Relaxed structures from a DFT study of perovskite LaLuO3; (001) film at +1% biaxial strain

They can include metastable forms, forms that only their symmetry keeps from distorting, and reference structures, such as a clean host or a free molecule. Many lattices were held, and may come from another functional. Learned potentials proposed many of the starting structures, and made any amorphous part.

A crystal, started in the perovskite structure (LaLuO3), relaxed in PBEsol while clamped as a (001) film:
{"group": "P2_1/m", "cell": {"a": 5.765, "b": 8.359, "c": 5.95, "beta": 91.02}, "sites": [["La", "2e", 0.0145, 0.25, 0.9508], ["La", "2e", 0.4821, 0.25, 0.4517], ["Lu", "2b", 0.5, 0, 0], ["Lu", "2c", 0, 0, 0.5], ["O", "2e", 0.119, 0.75, 0.4512], ["O", "2e", 0.3805, 0.75, 0.9498], ["O", "4f", 0.1979, 0.0638, 0.1991], ["O", "4f", 0.303, 0.0659, 0.6985]]}

A crystal, started in the perovskite structure (LaLuO3), relaxed in r2SCAN+rVV10 while clamped as a (001) film:
{"group": "P2_1/m", "cell": {"a": 5.785, "b": 8.383, "c": 5.966, "beta": 91.01}, "sites": [["La", "2e", 0.013, 0.25, 0.9519], ["La", "2e", 0.4838, 0.25, 0.4528], ["Lu", "2b", 0.5, 0, 0], ["Lu", "2c", 0, 0, 0.5], ["O", "2e", 0.1158, 0.75, 0.4537], ["O", "2e", 0.3837, 0.75, 0.9523], ["O", "4f", 0.1968, 0.0615, 0.1982], ["O", "4f", 0.304, 0.0635, 0.6976]]}

A crystal, started in the perovskite structure (LaLuO3), relaxed in LDA while clamped as a (001) film:
{"group": "P2_1/m", "cell": {"a": 5.721, "b": 8.291, "c": 5.903, "beta": 90.99}, "sites": [["La", "2e", 0.0147, 0.25, 0.9498], ["La", "2e", 0.4822, 0.25, 0.4508], ["Lu", "2b", 0.5, 0, 0], ["Lu", "2c", 0, 0, 0.5], ["O", "2e", 0.118, 0.75, 0.4524], ["O", "2e", 0.3814, 0.75, 0.9506], ["O", "4f", 0.1982, 0.0634, 0.1995], ["O", "4f", 0.3026, 0.0658, 0.6989]]}
